Relaxed surfaces of MgCd3Se4 (P-43m)

Miller indices refer to the conventional cell with roughly a = 6.1 Å. A slab's termination, or an adsorbate's site, needn't be the most stable one. Unless it was free, the lattice is the bulk crystal's, which may come from another functional.

A (331) slab (24 Cd, 8 Mg and 32 Se atoms), relaxed in r2SCAN+rVV10 with the first 27 atoms held:
64
Lattice="8.5659 0 0 4.2829 18.6689 0 0 0 24.5066" pbc="T T F"
Se 2.187 3.471 10.029
Se 6.378 3.471 10.029
Se 4.283 12.731 10.059
Mg 4.283 4.913 10.369
Cd 8.566 4.913 10.369
Cd 6.424 14.247 10.369
Cd 10.707 14.247 10.369
Se 2.187 9.366 11.418
Se 6.378 9.366 11.418
Se 4.283 18.627 11.448
Se 8.566 18.648 11.359
Cd 2.141 1.474 11.758
Cd 6.424 1.474 11.758
Mg 4.283 10.808 11.758
Cd 8.566 10.808 11.758
Se 4.283 5.874 12.748
Se 8.566 5.853 12.838
Se 6.378 15.262 12.808
Se 10.753 15.262 12.808
Cd 2.141 7.369 13.148
Cd 6.424 7.369 13.148
Mg 4.283 16.704 13.148
Cd 8.566 16.704 13.148
Se 4.283 11.77 14.138
Se 2.096 2.488 14.198
Se 6.47 2.488 14.198
Se 8.566 11.749 14.227
Se 8.566 0.813 7.062
Se 6.493 10.199 7.132
Se 10.638 10.199 7.132
Se 4.283 0.715 7.163
Cd 2.142 1.792 8.011
Cd 6.423 1.792 8.011
Cd 4.283 11.124 7.961
Mg 8.566 11.233 8.016
Se 8.566 6.7 8.53
Se 6.472 16.1 8.602
Se 10.659 16.1 8.602
Se 4.283 6.721 8.667
Cd 2.13 8.151 8.802
Cd 6.436 8.151 8.802
Cd 4.283 17.473 8.8
Mg 8.566 17.475 8.875
Se 8.566 12.747 10.065
Mg 8.566 3.935 14.548
Cd 4.283 3.975 14.563
Cd 6.431 13.299 14.556
Cd 10.701 13.299 14.556
Cd 2.132 0.244 15.329
Cd 6.433 0.244 15.329
Cd 4.283 9.557 15.329
Mg 8.566 9.56 15.328
Se 4.283 17.5 15.681
Se 2.1 8.273 15.801
Se 6.466 8.273 15.801
Se 8.566 17.57 15.821
Cd 2.143 5.847 16.752
Cd 6.423 5.847 16.752
Cd 4.283 15.107 16.796
Mg 8.566 15.217 16.775
Se 8.566 4.5 17.061
Se 4.283 4.531 17.18
Se 6.491 13.906 17.163
Se 10.641 13.906 17.163
